Relaxed point defects in Zr4N5 (C2/m)

Each is one defect in a periodic cell, named by the atoms that it adds and removes. Nearby atoms may have rearranged, and its site needn't be the most stable one. Unless it was free, the lattice is the bulk crystal's, which may come from another functional.

One interstitial S atom (N40SZr32), relaxed in r2SCAN with the lattice free:
73
Lattice="4.3372 6.4527 -6.9118 -8.6746 0.0002 13.8237 10.7749 -0.0003 -0.018" pbc="T T T"
N 4.342 6.445 -6.877
Zr 8.316 6.439 -6.094
Zr 10.871 4.833 -4.736
Zr 5.434 6.434 -4.694
N 4.017 4.826 -4.304
N 9.464 6.44 -4.312
N 5.642 3.201 -2.594
N 11.095 4.813 -2.623
N 5.652 6.438 -2.613
Zr 9.613 3.244 -2.233
Zr 4.239 4.832 -2.184
Zr 9.679 6.446 -2.22
N 8.338 4.822 -1.362
N 8.349 1.612 -1.336
N 2.976 3.291 -1.167
Zr 6.801 3.211 -0.819
Zr 1.415 4.821 -0.779
Zr 6.823 6.427 -0.848
Zr 1.451 1.612 -0.661
N 5.374 1.612 0.007
N 0.004 3.23 0.034
N 5.379 4.833 -0.016
Zr 9.361 1.611 0.778
Zr 3.978 3.236 0.818
Zr 9.355 4.844 0.771
Zr 3.943 6.438 0.783
N 7.795 6.386 1.144
N 7.83 0.004 1.267
N 2.423 1.611 1.325
N 7.83 3.219 1.267
N 2.439 4.852 1.331
Zr 6.535 1.612 2.19
Zr 1.097 3.242 2.218
Zr 6.534 4.843 2.176
N -0.312 1.611 2.612
N 5.127 3.236 2.6
N -0.32 4.848 2.607
N 6.757 1.611 4.286
N 1.315 3.237 4.299
N 6.758 4.864 4.289
Zr -0.091 1.611 4.711
Zr 5.342 3.23 4.692
Zr -0.097 4.843 4.728
Zr 5.276 6.432 4.68
N 4.001 4.854 5.55
N -1.396 0.005 5.627
N 4.016 1.611 5.57
N -1.396 3.218 5.626
N -1.361 6.385 5.745
Zr -2.92 1.612 6.12
Zr 2.487 3.249 6.064
Zr -2.922 4.855 6.132
N 6.424 0.002 6.874
N 1.058 1.611 6.9
N 6.424 3.221 6.873
N 1.042 4.843 6.896
Zr 5.002 1.611 7.654
Zr -0.394 3.237 7.694
Zr 5.018 4.831 7.683
N 3.458 3.29 8.056
N -1.891 1.611 8.216
N -1.899 4.824 8.242
Zr 2.112 1.612 8.942
Zr -3.206 0.003 9.128
Zr -3.206 3.221 9.128
N -4.587 1.612 9.44
N 0.764 0.005 9.486
N 0.763 3.218 9.485
S 4.017 1.611 10.476
N -3.033 0.022 11.229
N 2.42 1.613 11.27
Zr -4.484 1.611 11.637
Zr -1.873 0.012 13.004
